Relaxed crystal structures

Co5Rh4 (I4/mmm), relaxed in r2SCAN:
{"group": "I4/mmm", "cell": {"a": 7.794, "c": 3.707}, "sites": [["Co", "2a", 0, 0, 0], ["Co", "8h", 0.3365, 0.3365, 0], ["Rh", "8i", 0.3223, 0, 0]]}

Co2CuGe2 (P-6m2), relaxed in r2SCAN:
{"group": "P-6m2", "cell": {"a": 3.953, "c": 4.889}, "sites": [["Co", "2g", 0, 0, 0.2598], ["Ge", "1c", "1/3", "2/3", 0], ["Ge", "1f", "2/3", "1/3", 0.5], ["Cu", "1e", "2/3", "1/3", 0]]}
